Relaxed structures from a DFT study of the gas-phase oxygen transfer CrO2Cl2 + CO → CrOCl2 + CO2

They can include metastable forms and fragments. Learned potentials proposed many of the starting structures.

A free molecule (1 C and 1 O atoms, singlet), relaxed in ωB97X-D3(BJ):
2
pbc="F F F"
C 0.558 0 0.08
O -0.558 0 -0.08

A free molecule (2 Cl, 1 Cr and 1 O atoms, triplet), relaxed in ωB97X-D3(BJ):
4
pbc="F F F"
Cr 0.075 0.131 -0.041
Cl 0.636 -0.923 1.733
Cl -1.527 -0.605 -1.252
O 0.816 1.397 -0.44

A free molecule (1 C and 2 O atoms, singlet), relaxed in ωB97X-D3(BJ):
3
pbc="F F F"
O -0.06 1.115 0.323
C 0 0 0
O 0.06 -1.115 -0.323

The products' complex (1 C, 2 Cl, 1 Cr and 3 O atoms, singlet), relaxed in ωB97X-D3(BJ):
7
pbc="F F F"
Cr 0.527 0.609 -0.934
Cl 2.008 -0.117 0.485
Cl 0.006 -0.773 -2.502
O 0.515 2.091 -1.25
O -1.099 0.06 0.443
C -1.003 -0.609 1.407
O -0.954 -1.26 2.351
